Relaxed structures from a DFT study of these cases:
- bis(cyclopentadienyl)ruthenium adsorbed on a full inhibitor layer of 3-hexyne (bound by hexyne → C6H9* + ½ H2; 2.8 per nm²) on bare TiN(100)
- the reaction RuCp2 → C10H9Ru* + H* (by C-H scission, on the surface's metal atoms; RuCp2 = bis(cyclopentadienyl)ruthenium) at a full inhibitor layer of 3-hexyne (bound by hexyne → C6H9* + ½ H2; 2.8 per nm²) on bare TiN(100)
- the reaction RuCp2 → C10H9Ru* + H* (by C-H scission, with the H going to the surface's N; RuCp2 = bis(cyclopentadienyl)ruthenium) at a full inhibitor layer of 3-hexyne (bound by hexyne → C6H9* + ½ H2; 2.8 per nm²) on bare TiN(100)
- bis(cyclopentadienyl)ruthenium adsorbed on a full inhibitor layer of 3-hexyne (bound by hexyne → C6H9* + ½ H2; 2.8 per nm²), less one molecule per cell, on bare TiN(100)
- the reaction RuCp2 → C10H9Ru* + H* (by C-H scission, with the H going to the surface's N; RuCp2 = bis(cyclopentadienyl)ruthenium) at a full inhibitor layer of 3-hexyne (bound by hexyne → C6H9* + ½ H2; 2.8 per nm²), less one molecule per cell, on bare TiN(100)
- the reaction RuCp2 → C10H9Ru* + H* (by C-H scission, on the surface's metal atoms; RuCp2 = bis(cyclopentadienyl)ruthenium) at a full inhibitor layer of 3-hexyne (bound by hexyne → C6H9* + ½ H2; 2.8 per nm²), less one molecule per cell, on bare TiN(100)

They can include metastable forms and reference structures, such as a clean host or a free molecule. Learned potentials proposed many of the starting structures, and made any amorphous part.

A slab (C34H46N80RuTi80), relaxed in r2SCAN+rVV10 with the first 80 atoms held:
241
Lattice="13.3585 0 0 0 13.3585 0 0 0 27.5" pbc="T T F"
N 0 0 6
N 6.679 0 6
Ti 4.676 0.668 6
Ti 11.355 0.668 6
N 2.672 1.336 6
N 9.351 1.336 6
Ti 0.668 2.004 6
Ti 7.347 2.004 6
N 5.343 2.672 6
N 12.023 2.672 6
Ti 3.34 3.34 6
Ti 10.019 3.34 6
N 1.336 4.008 6
N 8.015 4.008 6
Ti 6.011 4.676 6
Ti 12.691 4.676 6
N 4.008 5.343 6
N 10.687 5.343 6
Ti 2.004 6.011 6
Ti 8.683 6.011 6
N 0 6.679 6
N 6.679 6.679 6
Ti 4.676 7.347 6
Ti 11.355 7.347 6
N 2.672 8.015 6
N 9.351 8.015 6
Ti 0.668 8.683 6
Ti 7.347 8.683 6
N 5.343 9.351 6
N 12.023 9.351 6
Ti 3.34 10.019 6
Ti 10.019 10.019 6
N 1.336 10.687 6
N 8.015 10.687 6
Ti 6.011 11.355 6
Ti 12.691 11.355 6
N 4.008 12.023 6
N 10.687 12.023 6
Ti 2.004 12.691 6
Ti 8.683 12.691 6
Ti 0 0 8.112
Ti 6.679 0 8.112
N 4.676 0.668 8.112
N 11.355 0.668 8.112
Ti 2.672 1.336 8.112
Ti 9.351 1.336 8.112
N 0.668 2.004 8.112
N 7.347 2.004 8.112
Ti 5.343 2.672 8.112
Ti 12.023 2.672 8.112
N 3.34 3.34 8.112
N 10.019 3.34 8.112
Ti 1.336 4.008 8.112
Ti 8.015 4.008 8.112
N 6.011 4.676 8.112
N 12.691 4.676 8.112
Ti 4.008 5.343 8.112
Ti 10.687 5.343 8.112
N 2.004 6.011 8.112
N 8.683 6.011 8.112
Ti 0 6.679 8.112
Ti 6.679 6.679 8.112
N 4.676 7.347 8.112
N 11.355 7.347 8.112
Ti 2.672 8.015 8.112
Ti 9.351 8.015 8.112
N 0.668 8.683 8.112
N 7.347 8.683 8.112
Ti 5.343 9.351 8.112
Ti 12.023 9.351 8.112
N 3.34 10.019 8.112
N 10.019 10.019 8.112
Ti 1.336 10.687 8.112
Ti 8.015 10.687 8.112
N 6.011 11.355 8.112
N 12.691 11.355 8.112
Ti 4.008 12.023 8.112
Ti 10.687 12.023 8.112
N 2.004 12.691 8.112
N 8.683 12.691 8.112
N 6.679 -0.001 10.245
N 13.35 0.004 10.241
Ti 4.7 0.655 10.22
Ti 11.334 0.694 10.245
N 2.674 1.337 10.236
Ti 0.648 2.01 10.22
Ti 7.369 1.986 10.225
N 5.351 2.673 10.238
Ti 10.044 3.34 10.245
Ti 3.348 3.355 10.217
N 1.333 4.01 10.237
N 8.016 4.009 10.246
Ti 5.989 4.704 10.223
Ti 12.661 4.667 10.214
N 4.006 5.348 10.241
Ti 2.033 6.004 10.227
N 0.006 6.678 10.237
Ti 4.695 7.345 10.237
Ti 11.346 7.33 10.234
N 2.676 8.016 10.241
Ti 0.664 8.701 10.214
Ti 7.318 8.678 10.244
N 12.013 9.349 10.236
Ti 3.363 10.013 10.236
Ti 10 10.018 10.24
N 1.344 10.687 10.236
Ti 6.034 11.353 10.238
Ti 12.693 11.355 10.219
N 4.013 12.021 10.243
N 10.68 12.028 10.248
Ti 1.999 12.681 10.222
Ti 8.66 12.696 10.236
N 9.353 1.336 10.258
N 12.025 2.669 10.252
N 10.681 5.342 10.257
Ti 8.691 6.015 10.251
N 6.687 6.677 10.259
N 9.342 8.014 10.25
N 5.342 9.355 10.25
N 8.016 10.68 10.256
Ti 2.67 1.336 12.216
Ti 5.343 2.671 12.225
Ti 1.339 4.013 12.223
Ti 8.02 4.022 12.231
Ti 0.002 6.688 12.218
Ti 2.678 8.011 12.228
Ti 12.03 9.362 12.233
Ti 4.004 12.027 12.234
Ti 10.688 12.028 12.238
Ti 0.004 13.352 12.231
N 0.691 1.996 12.334
N 7.339 2.034 12.308
N 6.018 4.648 12.315
N 12.72 4.698 12.286
N 4.664 7.372 12.332
Ti 9.355 8 12.251
N 7.352 8.659 12.324
Ti 1.328 10.69 12.251
N 6.004 11.383 12.315
N 8.69 12.671 12.335
Ti 6.676 0.009 12.385
N 4.66 0.673 12.351
N 11.363 0.661 12.383
Ti 9.326 1.331 12.375
Ti 12.043 2.67 12.37
N 3.333 3.325 12.368
N 10.001 3.33 12.355
Ti 3.989 5.326 12.386
Ti 10.713 5.313 12.404
N 1.99 6.018 12.367
N 8.687 6.003 12.386
Ti 6.634 6.663 12.376
N 11.364 7.353 12.382
N 0.669 8.676 12.352
Ti 5.331 9.374 12.423
N 3.325 10.024 12.38
N 10.03 10.017 12.361
Ti 8.004 10.673 12.351
N 12.686 11.362 12.357
N 2.003 12.697 12.39
C 6.65 0.211 14.648
C 3.985 5.404 14.636
H 1.72 9.724 14.639
C 12.487 2.852 14.675
C 10.98 5 14.75
C 5.504 9.614 14.651
C 7.805 0.694 14.838
C 9.097 1.129 14.819
C 11.732 3.839 14.809
C 5.135 5.897 14.831
C 6.407 6.376 14.826
H 8.663 8.245 14.791
H 12.518 8.866 14.82
H 9.999 9.418 14.813
C 6.704 10.021 14.824
H 4.371 1.738 14.947
C 8.021 10.304 14.852
H 10.087 12.565 14.904
H 9.266 2.194 14.991
H 7.529 4.521 14.956
H 9.94 4.836 15.027
H 6.506 7.453 14.975
H 4.775 12.601 14.962
H 11.165 0.588 15.091
H 13.19 0.891 15.1
H 1.051 2.121 15.087
H 2.309 4.186 15.112
H 12.622 6.392 15.075
C 0.9 10.261 15.1
H 8.317 11.333 15.051
H 8.481 5.993 15.214
H 11.019 7.125 15.192
C 9.004 9.204 15.204
C 12.901 9.804 15.204
C 10.18 0.206 15.345
H 2.064 5.895 15.349
C 0.019 1.927 15.408
C 7.517 5.526 15.402
C 11.593 6.225 15.419
C 2.804 5.094 15.487
H 3.98 8.364 15.45
C 5.45 13.287 15.491
C 4.497 9.296 15.717
H 3.721 10.072 15.715
C 1 11.51 15.793
C 4.695 1.21 15.851
H 1.893 12.112 15.885
C 12.17 10.774 15.955
H 11.124 10.726 16.214
H 9.09 9.052 16.287
C 13.068 11.822 16.32
H 10.129 0.074 16.434
H 3.807 0.99 16.45
H 5.336 1.888 16.416
H 5.749 12.764 16.406
H 7.416 5.382 16.484
H 11.634 6.121 16.51
C 13.273 2.051 16.926
H 12.81 12.696 16.896
C 3.131 4.924 16.968
H 3.797 4.072 17.116
H 5.868 8.387 17.121
C 5.113 9.177 17.109
H 0.124 3.078 17.233
Ru 0.397 9.941 17.19
H 12.266 1.802 17.266
H 3.643 5.811 17.35
H 0.628 1.392 17.427
H 5.606 10.111 17.387
H 2.228 4.764 17.563
H 2.427 7.887 17.618
H 13.213 7.144 17.825
H 4.368 8.943 17.87
C 1.655 8.434 18.136
C 0.288 8.038 18.245
C 1.812 9.677 18.824
H 2.729 10.236 18.926
C 12.956 9.035 18.999
H 11.907 9.025 19.254
C 0.54 10.048 19.358
H 0.328 10.935 19.934

A slab (C24H36N80Ti80), relaxed in r2SCAN+rVV10 with the first 80 atoms held:
220
Lattice="13.3585 0 0 0 13.3585 0 0 0 25" pbc="T T F"
N 0 0 6
N 6.679 0 6
Ti 4.676 0.668 6
Ti 11.355 0.668 6
N 2.672 1.336 6
N 9.351 1.336 6
Ti 0.668 2.004 6
Ti 7.347 2.004 6
N 5.343 2.672 6
N 12.023 2.672 6
Ti 3.34 3.34 6
Ti 10.019 3.34 6
N 1.336 4.008 6
N 8.015 4.008 6
Ti 6.011 4.676 6
Ti 12.691 4.676 6
N 4.008 5.343 6
N 10.687 5.343 6
Ti 2.004 6.011 6
Ti 8.683 6.011 6
N 0 6.679 6
N 6.679 6.679 6
Ti 4.676 7.347 6
Ti 11.355 7.347 6
N 2.672 8.015 6
N 9.351 8.015 6
Ti 0.668 8.683 6
Ti 7.347 8.683 6
N 5.343 9.351 6
N 12.023 9.351 6
Ti 3.34 10.019 6
Ti 10.019 10.019 6
N 1.336 10.687 6
N 8.015 10.687 6
Ti 6.011 11.355 6
Ti 12.691 11.355 6
N 4.008 12.023 6
N 10.687 12.023 6
Ti 2.004 12.691 6
Ti 8.683 12.691 6
Ti 0 0 8.112
Ti 6.679 0 8.112
N 4.676 0.668 8.112
N 11.355 0.668 8.112
Ti 2.672 1.336 8.112
Ti 9.351 1.336 8.112
N 0.668 2.004 8.112
N 7.347 2.004 8.112
Ti 5.343 2.672 8.112
Ti 12.023 2.672 8.112
N 3.34 3.34 8.112
N 10.019 3.34 8.112
Ti 1.336 4.008 8.112
Ti 8.015 4.008 8.112
N 6.011 4.676 8.112
N 12.691 4.676 8.112
Ti 4.008 5.343 8.112
Ti 10.687 5.343 8.112
N 2.004 6.011 8.112
N 8.683 6.011 8.112
Ti 0 6.679 8.112
Ti 6.679 6.679 8.112
N 4.676 7.347 8.112
N 11.355 7.347 8.112
Ti 2.672 8.015 8.112
Ti 9.351 8.015 8.112
N 0.668 8.683 8.112
N 7.347 8.683 8.112
Ti 5.343 9.351 8.112
Ti 12.023 9.351 8.112
N 3.34 10.019 8.112
N 10.019 10.019 8.112
Ti 1.336 10.687 8.112
Ti 8.015 10.687 8.112
N 6.011 11.355 8.112
N 12.691 11.355 8.112
Ti 4.008 12.023 8.112
Ti 10.687 12.023 8.112
N 2.004 12.691 8.112
N 8.683 12.691 8.112
N 6.68 0.001 10.246
N 13.35 0.003 10.24
Ti 4.7 0.656 10.219
Ti 11.334 0.692 10.243
N 2.674 1.339 10.236
Ti 0.644 2.009 10.222
Ti 7.369 1.988 10.228
N 5.352 2.673 10.238
Ti 10.046 3.339 10.248
Ti 3.348 3.354 10.219
N 1.333 4.009 10.237
N 8.019 4.008 10.248
Ti 5.992 4.701 10.221
Ti 12.666 4.669 10.215
N 4.004 5.346 10.241
Ti 2.028 6.007 10.232
N 0.006 6.678 10.234
Ti 4.692 7.34 10.238
Ti 11.349 7.33 10.229
N 2.675 8.016 10.244
N 9.342 8.014 10.25
Ti 0.664 8.693 10.215
Ti 7.317 8.679 10.24
N 5.342 9.354 10.247
N 12.012 9.35 10.238
Ti 3.367 10.011 10.227
Ti 9.993 10.021 10.239
N 1.343 10.687 10.237
Ti 6.038 11.357 10.237
Ti 12.688 11.358 10.219
N 4.014 12.021 10.241
N 10.679 12.028 10.247
Ti 2.001 12.689 10.215
Ti 8.662 12.694 10.238
N 9.353 1.336 10.259
N 12.024 2.67 10.25
N 10.682 5.343 10.26
Ti 8.687 6.014 10.25
N 6.685 6.677 10.259
N 8.014 10.68 10.259
Ti 2.671 1.335 12.217
Ti 5.345 2.67 12.225
Ti 1.337 4.011 12.225
Ti 8.026 4.022 12.237
Ti 0.003 6.695 12.227
Ti 2.674 8.017 12.236
Ti 9.348 8.005 12.247
Ti 12.024 9.356 12.224
Ti 1.335 10.689 12.227
Ti 4.007 12.026 12.23
Ti 10.685 12.023 12.242
Ti 0.004 13.355 12.23
N 4.661 0.673 12.35
N 0.689 1.995 12.346
N 7.343 2.035 12.309
N 6.02 4.648 12.305
N 12.721 4.696 12.278
N 4.662 7.367 12.334
N 7.35 8.657 12.325
N 6.003 11.383 12.319
N 8.687 12.668 12.328
Ti 6.674 0.014 12.394
N 11.364 0.66 12.373
Ti 9.333 1.332 12.372
Ti 12.037 2.666 12.39
N 3.334 3.323 12.361
N 10.006 3.335 12.372
Ti 3.989 5.328 12.384
Ti 10.722 5.321 12.378
N 1.992 6.017 12.37
N 8.689 6.006 12.38
Ti 6.634 6.659 12.38
N 11.359 7.359 12.358
N 0.666 8.689 12.386
Ti 5.337 9.363 12.397
N 3.324 10.028 12.365
N 10.027 10.013 12.369
Ti 7.995 10.675 12.371
N 12.689 11.356 12.387
N 2.003 12.692 12.389
C 6.677 0.264 14.642
C 12.343 2.872 14.641
C 4.006 5.327 14.635
C 5.398 9.559 14.637
H 13.114 6.291 14.694
C 7.861 0.678 14.838
C 9.179 1.011 14.822
C 11.75 3.972 14.845
C 11.223 5.23 14.839
C 5.146 5.838 14.829
C 6.425 6.307 14.815
H 8.778 8.349 14.801
C 6.583 9.97 14.837
C 7.893 10.332 14.833
H 9.982 12.358 14.797
H 4.433 1.846 14.885
H 7.433 4.384 14.875
H 11.2 0.273 14.978
H 9.446 2.051 15.021
H 8.495 5.796 15.038
H 11.706 7.345 14.956
H 6.549 7.368 15.043
H 9.948 9.668 15.016
H 4.788 12.71 15.037
H 13.068 0.915 15.118
H 2.577 3.864 15.142
H 8.096 11.378 15.062
H 10.21 5.321 15.223
H 1.985 5.503 15.213
C 12.146 6.381 15.21
H 3.834 8.264 15.22
H 0.852 2.203 15.315
C 7.524 5.391 15.31
C 8.944 9.328 15.275
H 3.437 9.962 15.305
C 10.195 13.33 15.262
C 5.484 0.049 15.518
C 13.156 1.946 15.482
C 2.854 4.879 15.46
C 4.237 9.241 15.518
C 4.761 1.365 15.813
H 5.424 2.062 16.329
H 12.387 6.386 16.28
H 10.18 13.16 16.345
H 3.878 1.198 16.435
H 7.5 5.255 16.398
H 8.916 9.147 16.355
H 5.785 12.935 16.46
C 12.835 2.004 16.971
C 3.106 4.901 16.965
C 4.562 9.229 17.008
H 11.793 1.738 17.151
H 3.947 4.253 17.22
H 5.317 8.471 17.226
H 3.351 5.912 17.296
H 4.959 10.197 17.322
H 12.99 3.016 17.351
H 0.111 1.321 17.54
H 2.228 4.559 17.517
H 3.674 9.011 17.606

A slab (C34H46N80RuTi80), relaxed in r2SCAN+rVV10 with the first 80 atoms held:
241
Lattice="13.3585 0 0 0 13.3585 0 0 0 27.5" pbc="T T F"
N 0 0 6
N 6.679 0 6
Ti 4.676 0.668 6
Ti 11.355 0.668 6
N 2.672 1.336 6
N 9.351 1.336 6
Ti 0.668 2.004 6
Ti 7.347 2.004 6
N 5.343 2.672 6
N 12.023 2.672 6
Ti 3.34 3.34 6
Ti 10.019 3.34 6
N 1.336 4.008 6
N 8.015 4.008 6
Ti 6.011 4.676 6
Ti 12.691 4.676 6
N 4.008 5.343 6
N 10.687 5.343 6
Ti 2.004 6.011 6
Ti 8.683 6.011 6
N 0 6.679 6
N 6.679 6.679 6
Ti 4.676 7.347 6
Ti 11.355 7.347 6
N 2.672 8.015 6
N 9.351 8.015 6
Ti 0.668 8.683 6
Ti 7.347 8.683 6
N 5.343 9.351 6
N 12.023 9.351 6
Ti 3.34 10.019 6
Ti 10.019 10.019 6
N 1.336 10.687 6
N 8.015 10.687 6
Ti 6.011 11.355 6
Ti 12.691 11.355 6
N 4.008 12.023 6
N 10.687 12.023 6
Ti 2.004 12.691 6
Ti 8.683 12.691 6
Ti 0 0 8.112
Ti 6.679 0 8.112
N 4.676 0.668 8.112
N 11.355 0.668 8.112
Ti 2.672 1.336 8.112
Ti 9.351 1.336 8.112
N 0.668 2.004 8.112
N 7.347 2.004 8.112
Ti 5.343 2.672 8.112
Ti 12.023 2.672 8.112
N 3.34 3.34 8.112
N 10.019 3.34 8.112
Ti 1.336 4.008 8.112
Ti 8.015 4.008 8.112
N 6.011 4.676 8.112
N 12.691 4.676 8.112
Ti 4.008 5.343 8.112
Ti 10.687 5.343 8.112
N 2.004 6.011 8.112
N 8.683 6.011 8.112
Ti 0 6.679 8.112
Ti 6.679 6.679 8.112
N 4.676 7.347 8.112
N 11.355 7.347 8.112
Ti 2.672 8.015 8.112
Ti 9.351 8.015 8.112
N 0.668 8.683 8.112
N 7.347 8.683 8.112
Ti 5.343 9.351 8.112
Ti 12.023 9.351 8.112
N 3.34 10.019 8.112
N 10.019 10.019 8.112
Ti 1.336 10.687 8.112
Ti 8.015 10.687 8.112
N 6.011 11.355 8.112
N 12.691 11.355 8.112
Ti 4.008 12.023 8.112
Ti 10.687 12.023 8.112
N 2.004 12.691 8.112
N 8.683 12.691 8.112
N 0 0.002 10.242
Ti 4.692 0.623 10.231
Ti 11.33 0.697 10.237
N 2.674 1.33 10.243
Ti 0.651 2.009 10.221
Ti 7.364 1.984 10.231
N 5.349 2.665 10.243
N 12.027 2.667 10.248
Ti 10.047 3.34 10.246
Ti 3.353 3.355 10.22
N 1.335 4.007 10.235
N 8.017 4.007 10.247
Ti 5.99 4.705 10.221
Ti 12.664 4.66 10.209
N 4.005 5.35 10.242
Ti 2.029 6.001 10.231
Ti 8.684 6.017 10.249
N 0.008 6.681 10.234
Ti 4.696 7.348 10.243
Ti 11.35 7.333 10.23
N 2.68 8.022 10.248
N 9.345 8.016 10.248
Ti 0.679 8.721 10.206
Ti 7.322 8.685 10.244
N 12.017 9.35 10.241
Ti 10.002 10.021 10.237
Ti 12.717 11.349 10.212
N 4.011 12.019 10.239
N 10.683 12.028 10.242
Ti 2.02 12.65 10.222
Ti 8.647 12.693 10.238
N 6.676 -0.001 10.258
N 9.349 1.336 10.253
N 10.681 5.344 10.255
N 6.686 6.68 10.257
N 5.337 9.358 10.258
Ti 3.35 10.047 10.251
N 1.343 10.685 10.263
N 8.009 10.683 10.259
Ti 6.007 11.361 10.26
Ti 0.003 -0.001 12.224
Ti 2.674 1.34 12.222
Ti 5.345 2.673 12.23
Ti 1.34 4.012 12.223
Ti 8.023 4.022 12.234
Ti 13.356 6.686 12.218
Ti 2.676 8.011 12.236
Ti 9.356 8.006 12.249
Ti 12.029 9.36 12.244
Ti 10.682 12.028 12.224
N 4.666 0.679 12.346
N 0.691 1.995 12.34
N 7.342 2.038 12.301
N 6.02 4.647 12.307
N 12.72 4.699 12.268
N 4.667 7.371 12.335
N 0.665 8.649 12.273
N 7.358 8.659 12.318
N 6.009 11.385 12.333
N 12.675 11.377 12.307
N 8.691 12.671 12.332
N 11.365 0.664 12.361
Ti 9.344 1.333 12.358
Ti 12.047 2.667 12.394
N 3.334 3.323 12.365
N 10.005 3.335 12.361
Ti 3.989 5.322 12.394
Ti 10.711 5.319 12.379
N 1.991 6.017 12.368
N 8.69 6.005 12.381
Ti 6.639 6.656 12.381
N 11.364 7.356 12.357
Ti 5.358 9.363 12.436
N 3.318 10.009 12.387
N 10.034 10.02 12.358
Ti 8.023 10.679 12.365
Ti 3.977 12.022 12.45
N 1.978 12.693 12.356
Ti 6.671 0.015 12.454
Ti 1.3 10.675 12.514
H 3.848 12.08 14.185
C 0.658 10.136 14.532
C 12.421 2.935 14.624
C 4 5.365 14.637
C 5.606 9.539 14.643
C 6.845 0.368 14.665
C 8.05 0.764 14.822
C 9.358 1.092 14.834
H 4.35 1.606 14.799
C 11.732 3.981 14.798
C 11.109 5.195 14.788
C 5.151 5.863 14.814
C 6.427 6.334 14.8
H 12.936 6.385 14.782
H 8.897 8.339 14.774
C 6.783 9.996 14.81
C 8.085 10.348 14.823
H 11.366 0.296 14.864
H 7.55 4.468 14.871
H 10.128 9.613 14.943
H 12.051 11.187 14.868
H 9.632 2.142 14.954
H 0.98 2.198 15.038
H 11.461 7.339 14.99
H 6.543 7.406 14.978
H 8.312 11.394 15.03
H 10.094 12.427 14.993
H 1.936 5.424 15.11
H 10.089 5.187 15.165
H 8.488 5.938 15.192
C 11.935 6.39 15.239
H 2.179 8.611 15.166
C 9.12 9.317 15.23
C 12.748 10.42 15.179
C 10.389 0.081 15.292
C 1.232 9.096 15.349
H 2.722 3.899 15.448
C 7.528 5.457 15.353
H 4.171 8.201 15.407
H 13.084 1.108 15.526
C 13.346 2.17 15.509
C 2.859 4.987 15.516
H 3.745 9.894 15.542
H 5.155 12.75 15.495
C 5.778 0.26 15.719
C 4.891 1.505 15.747
C 4.574 9.189 15.658
H 1.963 0.128 15.832
H 5.48 2.413 15.902
H 12.108 6.375 16.32
H 9.116 9.142 16.312
H 10.495 0.064 16.383
H 7.415 5.269 16.427
C 12.585 9.608 16.352
H 4.148 1.433 16.545
C 0.381 8.778 16.452
Ru 0.965 10.864 16.599
H 6.232 0.117 16.706
H 3.762 11.735 16.734
C 1.837 12.859 16.702
C 0.068 2.734 16.924
H 0.29 3.803 16.882
C 3.039 5.403 16.973
H 3.17 6.485 17.048
H 11.742 9.617 17.028
C 5.071 9.18 17.098
H 0.574 8.04 17.218
H 5.861 8.437 17.23
C 2.797 11.917 17.176
H 12.472 2.616 17.442
H 3.926 4.929 17.398
H 5.481 10.155 17.375
H 13.148 0.017 17.478
H 0.845 2.24 17.509
H 2.176 5.118 17.578
C 0.692 12.791 17.56
H 4.258 8.94 17.787
C 2.252 11.266 18.323
C 0.952 11.807 18.562
H 2.739 10.505 18.913
H 0.281 11.522 19.358

A slab (C34H46N80RuTi80), relaxed in r2SCAN+rVV10 with the first 80 atoms held:
241
Lattice="13.3585 0 0 0 13.3585 0 0 0 27.5" pbc="T T F"
N 0 0 6
N 6.679 0 6
Ti 4.676 0.668 6
Ti 11.355 0.668 6
N 2.672 1.336 6
N 9.351 1.336 6
Ti 0.668 2.004 6
Ti 7.347 2.004 6
N 5.343 2.672 6
N 12.023 2.672 6
Ti 3.34 3.34 6
Ti 10.019 3.34 6
N 1.336 4.008 6
N 8.015 4.008 6
Ti 6.011 4.676 6
Ti 12.691 4.676 6
N 4.008 5.343 6
N 10.687 5.343 6
Ti 2.004 6.011 6
Ti 8.683 6.011 6
N 0 6.679 6
N 6.679 6.679 6
Ti 4.676 7.347 6
Ti 11.355 7.347 6
N 2.672 8.015 6
N 9.351 8.015 6
Ti 0.668 8.683 6
Ti 7.347 8.683 6
N 5.343 9.351 6
N 12.023 9.351 6
Ti 3.34 10.019 6
Ti 10.019 10.019 6
N 1.336 10.687 6
N 8.015 10.687 6
Ti 6.011 11.355 6
Ti 12.691 11.355 6
N 4.008 12.023 6
N 10.687 12.023 6
Ti 2.004 12.691 6
Ti 8.683 12.691 6
Ti 0 0 8.112
Ti 6.679 0 8.112
N 4.676 0.668 8.112
N 11.355 0.668 8.112
Ti 2.672 1.336 8.112
Ti 9.351 1.336 8.112
N 0.668 2.004 8.112
N 7.347 2.004 8.112
Ti 5.343 2.672 8.112
Ti 12.023 2.672 8.112
N 3.34 3.34 8.112
N 10.019 3.34 8.112
Ti 1.336 4.008 8.112
Ti 8.015 4.008 8.112
N 6.011 4.676 8.112
N 12.691 4.676 8.112
Ti 4.008 5.343 8.112
Ti 10.687 5.343 8.112
N 2.004 6.011 8.112
N 8.683 6.011 8.112
Ti 0 6.679 8.112
Ti 6.679 6.679 8.112
N 4.676 7.347 8.112
N 11.355 7.347 8.112
Ti 2.672 8.015 8.112
Ti 9.351 8.015 8.112
N 0.668 8.683 8.112
N 7.347 8.683 8.112
Ti 5.343 9.351 8.112
Ti 12.023 9.351 8.112
N 3.34 10.019 8.112
N 10.019 10.019 8.112
Ti 1.336 10.687 8.112
Ti 8.015 10.687 8.112
N 6.011 11.355 8.112
N 12.691 11.355 8.112
Ti 4.008 12.023 8.112
Ti 10.687 12.023 8.112
N 2.004 12.691 8.112
N 8.683 12.691 8.112
N 0 0.003 10.243
Ti 4.691 0.621 10.232
Ti 11.331 0.699 10.238
N 2.673 1.331 10.246
Ti 0.649 2.01 10.225
Ti 7.365 1.986 10.233
N 5.347 2.663 10.24
N 12.025 2.669 10.248
Ti 10.046 3.339 10.248
Ti 3.351 3.358 10.22
N 1.335 4.007 10.237
N 8.018 4.006 10.245
Ti 5.989 4.7 10.216
Ti 12.666 4.658 10.21
N 4.005 5.35 10.24
Ti 2.027 6.001 10.23
Ti 8.686 6.012 10.246
N 0.009 6.682 10.233
Ti 4.692 7.345 10.243
Ti 11.354 7.336 10.227
N 2.679 8.022 10.249
N 9.346 8.016 10.245
Ti 0.681 8.722 10.209
Ti 7.322 8.689 10.239
N 12.018 9.352 10.239
Ti 10.003 10.024 10.234
Ti 12.719 11.351 10.213
N 4.011 12.019 10.239
N 10.683 12.03 10.242
Ti 2.02 12.649 10.225
Ti 8.646 12.692 10.238
N 9.349 1.335 10.254
N 10.683 5.346 10.251
N 6.686 6.679 10.257
N 5.336 9.355 10.26
Ti 3.351 10.046 10.253
N 1.344 10.686 10.265
N 8.009 10.684 10.259
Ti 6.006 11.36 10.262
N 6.675 13.357 10.258
Ti 0.001 0.003 12.228
Ti 2.674 1.339 12.225
Ti 5.342 2.676 12.225
Ti 1.339 4.01 12.226
Ti 8.026 4.016 12.242
Ti 13.356 6.687 12.22
Ti 2.676 8.013 12.239
Ti 9.357 8.012 12.242
Ti 12.03 9.361 12.24
Ti 10.681 12.027 12.224
N 4.665 0.679 12.347
N 7.34 2.037 12.302
N 6.016 4.645 12.287
N 12.718 4.701 12.268
N 4.672 7.364 12.338
N 11.363 7.361 12.346
N 0.666 8.652 12.282
N 7.361 8.655 12.311
N 6.01 11.378 12.34
N 12.675 11.379 12.305
N 8.691 12.671 12.332
N 11.364 0.666 12.361
Ti 9.344 1.332 12.357
N 0.686 1.999 12.355
Ti 12.037 2.672 12.406
N 3.334 3.326 12.369
N 10.006 3.339 12.363
Ti 3.985 5.334 12.408
Ti 10.712 5.334 12.358
N 1.992 6.015 12.371
N 8.693 6.012 12.366
Ti 6.653 6.645 12.351
Ti 5.363 9.346 12.44
N 3.319 10.006 12.39
N 10.035 10.022 12.356
Ti 8.02 10.676 12.369
N 1.978 12.694 12.36
Ti 6.67 0.017 12.455
Ti 1.295 10.675 12.527
Ti 3.979 12.015 12.45
H 3.87 12.067 14.185
H 8.448 4.934 14.545
C 0.633 10.167 14.548
C 12.3 3.01 14.621
C 4.072 5.407 14.625
C 5.611 9.443 14.65
C 6.854 0.364 14.663
H 13.11 6.309 14.668
H 11.353 0.237 14.824
C 8.058 0.766 14.823
C 9.365 1.088 14.842
H 4.349 1.572 14.82
C 11.655 4.091 14.819
C 11.161 5.353 14.835
C 5.27 5.783 14.848
H 8.969 8.334 14.775
C 6.781 9.913 14.815
C 8.073 10.311 14.815
H 7.021 3.916 14.893
C 6.596 6.03 14.868
H 11.757 7.452 14.877
H 12.049 11.266 14.86
H 9.65 2.134 14.965
H 10.142 9.657 14.953
H 8.258 11.364 15.031
H 10.049 12.409 15.021
H 0.843 2.265 15.09
C 7.524 4.86 15.129
H 6.94 7.034 15.122
H 10.158 5.506 15.229
C 12.136 6.47 15.157
H 2.128 8.633 15.224
C 9.145 9.322 15.232
C 12.734 10.5 15.194
C 10.384 0.059 15.287
H 2.621 4.036 15.317
H 2.086 5.697 15.3
H 4.13 8.133 15.379
C 1.192 9.144 15.395
C 2.947 5.062 15.546
H 3.75 9.839 15.525
H 5.189 12.716 15.497
H 12.93 1.213 15.612
C 13.206 2.27 15.556
C 4.555 9.107 15.645
C 5.797 0.235 15.724
H 1.959 0.202 15.774
C 4.888 1.464 15.768
H 5.461 2.378 15.943
H 7.832 4.791 16.178
H 12.362 6.498 16.228
H 9.139 9.147 16.314
H 10.527 0.065 16.374
C 12.561 9.729 16.392
C 0.341 8.881 16.514
H 4.145 1.368 16.563
Ru 0.968 10.953 16.593
H 3.768 11.785 16.621
H 6.259 0.092 16.708
C 1.859 12.94 16.651
C 13.292 2.884 16.949
H 0.2 3.941 16.874
C 3.286 5.183 17.028
C 5.031 9.077 17.092
H 11.723 9.779 17.072
C 2.825 11.99 17.101
H 5.805 8.318 17.231
H 4.114 4.52 17.286
H 3.591 6.205 17.265
H 0.527 8.168 17.305
H 5.451 10.043 17.382
H 13.205 0.126 17.495
H 12.329 2.821 17.461
C 0.745 12.891 17.549
H 0.685 2.382 17.561
H 2.431 4.923 17.655
H 4.202 8.847 17.766
C 2.313 11.356 18.271
C 1.028 11.912 18.549
H 2.812 10.593 18.848
H 0.382 11.641 19.37
